Relaxed structures: amorphous Ge15Se66Te19

A learned potential made each cell by melting and quenching, and DFT then relaxed it at 0 K.

A cell of the glass, with its volume free (Ge15Se66Te19), relaxed in r2SCAN+rVV10:
100
Lattice="14.6845 0 0 0 14.6845 0 0 0 14.6845" pbc="T T T"
Te 4.563 4.712 0.11
Te 2.178 1.501 0.373
Ge 8.862 2.888 0.601
Te 0.576 6.744 0.629
Se 4.597 9.553 0.597
Se 11.825 0.095 0.661
Te 6.798 8.307 0.806
Se 14.425 9.143 1.333
Se 4.28 2.405 1.354
Se 7.689 4.789 1.475
Se 0.277 2.715 1.595
Se 1.553 10.123 2.402
Se 9.572 1.956 2.648
Te 12.613 5.232 2.584
Se 8.293 13.564 2.616
Se 8.361 11.242 2.689
Se 9.727 7.944 2.935
Te 2.812 7.384 3.022
Se 3.875 13.404 3.109
Se 12.038 7.601 3.272
Se 14.667 13.634 3.307
Ge 0.014 1.342 3.524
Ge 8.342 3.765 3.564
Se 3.303 4.854 3.677
Ge 2.031 13.889 4.517
Se 9.728 14.109 4.453
Se 6.601 6.917 4.624
Se 12.796 2.071 4.734
Se 6.477 2.938 4.745
Se 4.22 10.226 4.658
Se 2.035 1.592 4.783
Se 13.579 4.283 4.808
Se 0.937 7.146 4.752
Se 7.708 10.833 4.944
Se 11.625 10.888 4.88
Se 5.309 14.043 4.909
Ge 8.959 7.02 4.984
Se 9.804 4.809 5.118
Te 0.148 9.581 5.081
Ge 9.665 12.017 5.609
Ge 6.005 4.959 5.909
Se 3.625 4.978 5.994
Ge 4.478 12.123 6.079
Te 13.058 12.412 6.328
Se 2.201 12.716 6.564
Te 4.512 8.639 6.677
Se 9.609 8.121 6.997
Se 7.291 14.617 7.097
Te 11.883 6.983 7.258
Se 13.758 8.74 7.328
Se 10.574 1.566 7.499
Te 1.164 2.686 7.569
Se 9.808 12.675 7.927
Se 11.299 3.697 8.083
Se 5.62 11.424 8.08
Te 7.003 5.097 8.337
Se 0.719 0.335 8.407
Te 8.142 1.953 8.412
Se 2.672 9.264 8.384
Se 11.864 11.589 8.431
Te 1.463 7.051 8.698
Ge 6.094 13.617 8.898
Te 4.971 2.402 9.177
Se 5.606 7.118 9.244
Se 4.05 0.041 9.381
Se 13.298 0.52 9.473
Se 0.965 3.617 10.006
Te 3.553 5.993 10.282
Se 11.565 3.726 10.435
Se 8.829 10.137 10.512
Se 0.122 10.035 10.607
Ge 13.645 2.555 10.659
Se 12.152 8.107 10.664
Se 14.488 12.399 10.666
Se 7.583 13.767 10.755
Se 10.301 6.773 11.344
Se 1.837 13.102 11.531
Se 10.841 0.526 11.597
Se 5.281 3.236 11.632
Se 5.07 10.762 11.574
Ge 7.305 11.569 11.599
Te 7.748 3.106 12.101
Ge 9.155 8.611 12.333
Se 10.867 12.961 12.43
Te 2.175 7.083 12.933
Se 13.976 2.361 13.005
Ge 12.574 8.519 12.97
Se 14.632 9.767 13.009
Se 7.244 7.413 13.167
Ge 11.776 1.641 13.535
Se 2.319 4.569 13.509
Se 7.755 1.312 13.931
Se 10.635 9.584 13.948
Ge 5.322 11.338 13.876
Se 12.684 13.135 13.879
Se 7.667 11.773 13.956
Te 1.893 12.192 14.019
Se 10.727 3.713 14.068
Se 12.93 6.44 14.097
Se 4.135 13.347 14.341

A cell of the glass, with its volume free (Ge15Se66Te19), relaxed in r2SCAN+rVV10:
100
Lattice="14.6276 0 0 0 14.6276 0 0 0 14.6276" pbc="T T T"
Se 10.113 10.203 0.288
Se 11.073 0.78 0.398
Se 6.188 10.823 0.424
Se 2.308 11.479 0.376
Se 0.446 0.302 0.795
Se 6.733 5.191 0.827
Te 6.412 8.017 0.763
Se 2.116 4.227 1.032
Te 9.377 13.539 1.094
Ge 11.947 7.134 1.262
Se 4.945 1.143 1.528
Ge 0.81 6.122 1.621
Se 2.262 7.982 1.581
Ge 12.942 0.052 1.681
Se 12.972 12.329 2.163
Se 11.107 5.132 2.293
Te 7.28 2.256 2.588
Te 1.476 2.48 2.742
Se 9.04 6.244 2.738
Te 4.832 13.114 2.67
Se 12.227 8.874 2.826
Te 8.298 14.478 3.441
Se 12.399 1.319 3.596
Se 4.914 4.286 3.56
Se 14.446 5.656 3.733
Se 11.199 12.17 3.713
Se 4.002 10.843 3.775
Se 6.257 7.65 4.004
Se 8.056 10.845 4.002
Ge 13.865 7.896 4.246
Te 3.921 6.52 4.325
Se 3.543 0.062 4.413
Se 1.116 9.359 4.439
Se 9.088 3.052 4.577
Ge 5.936 9.931 4.659
Se 8.544 5.241 4.87
Se 14.025 0.418 5.039
Te 2.762 3.69 4.985
Se 9.265 9.194 5.181
Se 12.313 11.513 5.71
Se 2.606 13.419 6.085
Se 12.082 3.688 6.179
Se 10.268 0.099 6.384
Se 5.675 2.306 6.387
Ge 12.452 13.783 6.419
Se 13.156 7.904 6.513
Te 14.537 3.131 6.736
Ge 0.492 9.259 6.729
Se 5.952 10.021 7.059
Te 6.573 13.369 7.101
Ge 8.26 9.496 7.33
Se 5.636 4.365 7.485
Se 7.368 1.133 7.578
Se 0.092 11.307 7.878
Se 2.132 8.018 8.033
Se 0.333 5.248 8.189
Te 4.132 13.585 8.224
Se 11.102 3.417 8.276
Ge 11.025 1.013 8.453
Se 9.418 11.205 8.487
Se 8.194 7.5 8.657
Se 13.001 14.319 8.686
Se 2.567 2.255 8.983
Se 3.147 9.808 9.19
Ge 4.443 3.639 9.433
Ge 0.939 10.332 9.91
Ge 0.974 3.779 9.951
Se 10.062 7.824 10.064
Se 14.368 8.264 10.15
Se 9.686 1.16 10.422
Se 3.76 5.706 10.416
Se 13.704 2.551 10.563
Ge 9.419 10.057 10.57
Se 5.858 2.179 10.661
Se 1.336 13.786 10.762
Te 11.736 11.142 11.311
Te 7.476 13.062 11.49
Se 0.472 11.808 11.719
Se 4.468 12.126 11.735
Se 9.978 13.848 11.722
Se 2.057 4.851 11.79
Se 8.362 4.93 11.82
Se 12.934 8.88 11.921
Se 7.537 10.42 11.987
Te 3.403 14.361 12.355
Ge 6.659 3.411 12.49
Se 11.842 4.059 12.627
Te 6.208 7.759 12.638
Te 14.479 1.232 12.7
Se 3.803 8.651 12.724
Se 7.88 1.735 13.699
Ge 4.223 10.763 13.774
Se 5.069 4.381 13.964
Te 9.696 4.66 14.022
Se 11.847 11.465 14.004
Te 6.131 14.512 14.022
Se 13.126 2.926 14.256
Se 10.282 7.884 14.336
Se 13.81 6.562 14.541
Te 0.842 9.438 14.548

A cell of the glass, with its volume free (Ge15Se66Te19), relaxed in r2SCAN+rVV10:
100
Lattice="14.8301 0 0 0 14.8301 0 0 0 14.8301" pbc="T T T"
Te 8.571 13.895 0.029
Se 0.065 6.693 0.095
Se 6.696 6.031 0.159
Se 12.963 10.041 0.449
Ge 14.378 14.257 0.439
Se 0.83 12.245 0.64
Se 4.702 11.853 0.72
Se 2.889 3.994 0.846
Se 11.223 2.6 1.061
Ge 2.898 13.302 1.069
Se 12.11 13.964 1.122
Se 10.841 10.639 1.322
Ge 2.351 1.785 1.429
Se 0.021 1.372 1.713
Se 11.884 4.819 1.82
Se 8.276 12.428 2.126
Ge 0.183 6.468 2.437
Se 5.58 9.069 2.365
Se 14.123 9.667 2.436
Se 9.601 2.068 2.639
Se 2.31 7.412 2.914
Te 6.343 13.634 3.207
Se 13.212 7.709 3.391
Te 4.285 11.031 3.356
Se 2.619 13.875 3.402
Se 3.459 1.26 3.487
Se 0.452 4.337 3.492
Se 4.507 4.198 4.169
Ge 2.46 5.428 4.201
Te 8.55 9.95 4.542
Te 13.735 12.442 4.507
Se 10.93 1.719 4.57
Te 9.443 5.671 4.565
Te 5.956 7.877 4.636
Se 10.946 14.142 4.672
Se 1.167 11.117 4.817
Se 11.101 10.626 4.884
Se 7.61 0.036 5.094
Se 11.788 5.415 5.502
Se 14.561 14.665 5.473
Te 4.425 9.69 5.982
Te 7.94 4.006 6.123
Se 5.736 0.978 6.156
Se 2.396 5.978 6.485
Ge 4.267 4.486 6.555
Se 13.958 8.536 6.849
Se 2.514 14.014 6.89
Te 8.008 11.162 6.966
Se 1.825 11.749 6.984
Se 10.951 13.871 7.001
Ge 12.097 7.066 7.234
Ge 10.472 10.323 7.19
Ge 13.111 0.056 7.364
Se 6.281 5.563 7.366
Se 12.738 2.367 7.498
Te 0.542 2.656 7.48
Se 9.97 8.031 7.571
Te 4.994 13.621 7.561
Se 3.619 2.686 7.895
Se 2.541 8.28 8.696
Se 12.752 5.487 8.835
Se 11.79 11.304 8.91
Ge 0.174 8.377 8.976
Se 7.731 14.269 9.227
Se 14.195 14.03 9.311
Se 8.93 1.46 9.462
Se 4.159 11.773 9.642
Te 0.643 1.37 9.893
Se 0.05 10.514 10.13
Te 5.529 0.478 10.211
Te 2.995 4.824 10.175
Se 14.235 6.58 10.328
Se 10.917 1.04 10.531
Te 11.755 9.321 10.542
Te 5.59 8.997 10.709
Ge 3.02 8.533 10.993
Se 9.246 9.415 11.008
Te 6.686 6.427 11.075
Se 4.172 13.369 11.322
Se 12.949 3.571 11.542
Se 3.027 2.976 11.937
Se 10.844 4.506 12.033
Se 2.227 6.552 12.048
Se 1.445 10.092 11.983
Se 11.652 11.869 12.595
Se 6.242 0.716 12.745
Se 10.301 0.947 12.849
Ge 9.499 10.857 12.898
Se 14.024 14.53 12.934
Se 7.684 12.381 13.016
Se 11.635 6.458 13.068
Se 8.115 6.761 13.064
Te 6.782 3.041 13.641
Ge 11.749 14.017 13.592
Se 13.664 3.143 13.744
Ge 4.319 3.936 13.743
Se 4.611 6.329 13.962
Se 3.225 0.393 14.564
Ge 13.026 5.289 14.612
Se 9.496 9.333 14.775

A cell of the glass, with its volume free (Ge15Se66Te19), relaxed in r2SCAN+rVV10:
100
Lattice="14.762 0 0 0 14.762 0 0 0 14.762" pbc="T T T"
Se 1.641 1.992 0.08
Se 5.213 10.084 0.506
Ge 10.655 11.176 0.771
Se 5.667 13.273 0.797
Se 13.356 3.836 0.968
Se 2.045 13.011 0.964
Te 4.46 7.76 1.243
Se 13.408 7.625 1.327
Se 13.625 0.115 1.786
Se 1.862 5.493 1.789
Se 12.774 11.32 1.777
Se 6.226 1.689 1.857
Te 6.385 4.27 2.26
Ge 14.266 5.627 2.28
Se 9.019 10.218 2.421
Ge 3.922 12.99 2.437
Te 11.165 7.299 2.484
Te 9.964 1.463 2.573
Ge 13.458 2.274 2.782
Se 6.523 7.317 2.797
Ge 12.415 13.289 3.062
Se 3.868 10.949 3.669
Se 10.225 13.96 3.706
Se 0.882 2.506 3.751
Te 7.438 11.82 3.762
Se 3.685 0.048 3.991
Se 11.514 2.766 4.086
Se 4.79 4.236 4.291
Te 1.406 11.389 4.326
Se 13.611 5.688 4.585
Te 11.566 8.626 4.886
Te 5.563 6.591 5.051
Se 13.272 12.47 5.131
Te 9.128 7.398 5.228
Ge 0.313 4.049 5.436
Se 6.953 0.699 5.638
Se 6.868 10.147 5.575
Se 5.156 13.949 5.624
Te 13.422 0.109 6.055
Se 9.803 5.08 6.093
Se 2.28 5.129 6.261
Se 1.175 0.091 6.622
Se 10.207 11.997 6.652
Se 1.254 8.971 6.825
Se 1.549 11.386 6.84
Se 13.755 3.126 7.218
Ge 8.272 10.922 7.391
Ge 6.587 1.73 7.751
Se 5.715 3.983 7.769
Se 12.438 6.659 8.023
Te 11.763 10.324 8.094
Ge 0.543 1.641 8.306
Se 8.887 5.194 8.271
Se 1.773 4.957 8.539
Te 6.485 8.105 8.558
Se 8.802 1.848 8.666
Se 8.862 9.086 8.804
Se 6.928 12.322 8.821
Se 2.485 2.775 9.033
Se 1.111 8.308 9.031
Se 5.057 0.505 9.112
Se 13.043 12.217 9.215
Te 5.048 10.367 9.265
Te 9.138 14.174 9.372
Ge 10.943 5.501 9.47
Te 13.386 8.206 9.881
Se 14.046 0.493 9.987
Se 11.515 3.296 10.08
Ge 5.566 4.086 10.152
Se 3.98 5.745 10.833
Se 5.539 1.826 10.983
Se 7.668 4.694 11.121
Se 12.194 12.334 11.406
Se 1.116 0.238 11.453
Se 10.654 6.823 11.469
Se 8.049 14.531 11.708
Se 0.272 4.081 11.797
Ge 12.706 3.756 12.04
Se 7.503 8.525 12.052
Se 3.718 12.583 12.052
Se 1.744 9.11 12.312
Te 5.299 10.346 12.258
Se 0.748 11.177 12.343
Se 13.162 10.499 12.491
Ge 6.958 6.297 12.725
Ge 0.284 1.952 12.893
Te 8.085 12.301 12.944
Se 4.629 5.986 13.122
Se 12.682 1.685 13.212
Se 11.785 5.636 13.197
Se 3.47 1.2 13.604
Se 10.616 9.354 14.067
Ge 3.729 13.614 14.161
Se 7.021 2.107 14.415
Te 9.169 3.487 14.437
Se 1.363 6.232 14.399
Te 7.923 9.435 14.615
Se 10.016 13.2 14.556
Se 8.266 5.893 14.703
Se 1.824 8.602 14.662

A cell of the glass, with its volume free (Ge15Se66Te19), relaxed in r2SCAN+rVV10:
100
Lattice="14.7623 0 0 0 14.7623 0 0 0 14.7623" pbc="T T T"
Se 8.205 0.183 0.541
Se 0.781 5.454 0.496
Se 11.446 7.26 0.617
Ge 5.291 4.982 0.862
Se 2.547 10.372 0.882
Se 12.2 1.146 1.061
Se 10.271 4.254 1.37
Se 6.887 9.108 1.516
Ge 11.14 9.469 1.476
Se 13.373 10.334 1.47
Se 2.432 2.473 2.032
Se 10.289 2.054 2.183
Se 6.214 3.213 2.191
Se 3.933 6.426 2.195
Se 14.476 8.329 2.228
Te 6.175 11.468 2.293
Se 12.657 6.898 2.612
Se 2.941 11.909 2.573
Se 13.811 0.923 2.739
Se 0.251 2.949 2.829
Te 7.167 0.107 2.939
Ge 5.713 7.737 3.096
Se 0.641 12.35 3.364
Se 10.098 9.553 3.641
Te 12.151 12.687 3.774
Se 8.55 12.954 3.881
Se 7.48 6.385 3.964
Se 3.213 0.06 4.353
Te 6.069 4.354 4.46
Se 4.553 9.081 4.708
Se 1.558 5.055 4.813
Se 6.198 10.797 4.757
Se 12.742 3.668 4.86
Se 11.906 10.411 4.871
Se 10.542 4.496 5.039
Se 10.404 13.934 5.116
Ge 1.409 13.522 5.267
Se 13.61 7.425 5.896
Te 5.215 14.489 5.858
Ge 14.258 5.141 6.037
Te 9.345 2.546 6.102
Se 14.554 0.191 6.244
Se 2.704 6.506 6.224
Se 1.964 11.819 6.834
Se 4.789 1.874 7.288
Se 10.398 8.752 7.622
Se 7.63 5.648 7.653
Se 1.845 3.113 7.761
Ge 12.419 7.495 7.936
Se 7.821 14.688 7.939
Te 4.114 8.852 8.09
Se 14.596 4.271 8.235
Te 7.182 12.196 8.162
Se 8.489 3.586 8.33
Te 3.46 4.981 8.264
Se 12.83 11.997 8.317
Se 6.667 9.091 8.352
Ge 14.385 13.82 8.357
Te 11.968 1.71 8.508
Se 11.47 5.393 8.541
Ge 9.55 6.756 8.587
Se 1.851 13.097 8.803
Ge 5.961 0.882 9.122
Te 10.813 13.369 9.306
Se 14.087 8.254 9.425
Se 13.984 0.891 9.835
Se 3.077 9.755 10.235
Te 8.859 11.672 10.296
Se 4.933 13.903 10.372
Ge 6.936 7.989 10.522
Te 10.099 1.591 10.737
Se 5.198 6.418 10.789
Se 6.192 2.475 10.885
Se 9.024 6.97 10.912
Se 2.462 2.033 11.306
Se 1.119 5.439 11.347
Se 11.577 9.82 11.486
Ge 13.11 7.991 11.589
Ge 4.549 0.978 11.841
Ge 4.255 8.372 11.791
Te 13.822 4.187 12.08
Se 11.924 6.026 12.111
Se 6.329 9.522 12.229
Te 12.05 13.134 12.31
Se 11.722 0.984 12.517
Te 0.707 12.315 12.518
Se 9.827 9.309 13.003
Se 14.748 8.669 13.138
Se 1.176 1.82 13.243
Ge 1.33 6.743 13.341
Se 4.183 4.104 13.7
Se 2.857 11.843 13.763
Se 3.418 7.773 13.887
Te 6.588 13.476 14.002
Se 4.582 0.277 14.096
Te 8.744 4.273 14.071
Te 13.836 13.47 14.471
Se 7.144 6.149 14.615
Ge 2.11 3.544 14.696
Se 9.923 10.878 14.755

A cell of the glass, with its volume free (Ge15Se66Te19), relaxed in r2SCAN+rVV10:
100
Lattice="14.7224 0 0 0 14.7224 0 0 0 14.7224" pbc="T T T"
Se 2.299 2.026 0.183
Se 0.77 10.343 0.247
Se 1.125 5.442 0.351
Se 3.055 11.268 0.384
Se 10.641 10.229 0.849
Te 5.343 13.437 0.785
Ge 0.139 1.276 0.854
Se 14.679 13.647 0.886
Se 13.595 8.234 1.047
Ge 9.039 11.954 1.011
Se 6.068 9.446 1.078
Te 6.567 2.034 1.193
Se 11.938 6.527 1.607
Se 10.032 13.989 1.669
Se 7.665 7.864 1.8
Se 7.648 4.153 2.193
Se 3.294 10.829 2.665
Te 4.073 0.04 2.842
Se 7.413 11.668 2.781
Se 14.043 2.145 2.9
Se 4.697 7.016 3.237
Te 11.21 10.178 3.307
Se 13.385 11.454 3.347
Se 1.904 4.32 3.592
Se 10.034 2.307 3.706
Te 2.229 12.894 3.815
Se 11.665 6.494 3.91
Te 8.85 13.327 4.197
Se 6.377 3.648 4.266
Te 12.646 13.711 4.386
Se 8.231 1.177 4.535
Ge 2.929 6.222 4.615
Se 1.302 7.94 4.702
Se 2.649 2.534 4.894
Ge 5.976 5.917 4.938
Te 0.432 1.033 4.953
Se 13.229 5.076 4.975
Se 11.688 1.972 5.478
Se 5.224 9.814 5.638
Se 7.856 7.067 5.679
Se 6.7 13.469 5.815
Ge 14.502 6.758 6.083
Te 9.418 4.811 6.344
Se 4.212 5.729 6.564
Se 8.934 10.448 6.731
Se 3.34 10.474 6.738
Se 0.093 11.883 6.7
Se 12.577 12.687 6.738
Ge 6.684 11.341 6.829
Se 3.944 0.142 6.873
Te 12.861 8.562 7.028
Se 4.788 2.312 7.437
Se 10.596 2.591 7.437
Se 0.922 5.607 7.833
Te 1.685 0.444 8.092
Se 8.956 13.77 8.535
Te 7.024 2.084 8.578
Se 8.856 5.874 8.625
Se 1.098 12.752 8.617
Se 3.303 8.893 8.67
Se 5.497 8.211 8.801
Ge 9.482 11.467 8.81
Se 14.472 9.207 8.884
Se 5.732 12.007 8.925
Se 12.748 0.295 9.064
Te 13.479 5.278 9.166
Se 11.761 11.303 9.61
Ge 6.288 10.06 10.115
Se 10.381 5.309 10.304
Ge 13.852 7.531 10.474
Se 8.641 10.039 10.505
Se 12.704 2.053 10.607
Ge 11.698 13.497 10.604
Te 10.192 2.755 10.826
Se 9.419 14.165 10.805
Se 6.384 1.189 10.877
Se 1.314 3.843 11.395
Te 3.831 3.421 11.483
Te 4.843 5.946 11.821
Se 11.931 8.009 11.835
Se 0.996 14.605 11.824
Te 3.098 13.152 11.893
Se 0.903 7.694 12.08
Se 5.061 10.177 12.174
Te 7.491 3.062 12.512
Se 8.22 8.081 12.874
Se 0.067 10.973 12.856
Se 12.073 13.715 12.928
Se 12.321 6.005 13.031
Se 4.727 14.533 13.225
Ge 14.382 13.29 13.288
Ge 6.953 9.936 13.611
Se 8.043 12.058 13.581
Ge 0.905 3.524 13.704
Ge 14.378 6.88 13.947
Se 13.487 2.499 14.063
Te 8.629 1.189 14.317
Se 8.914 4.811 14.425
Se 5.066 6.072 14.369
Ge 7.397 6.564 14.527
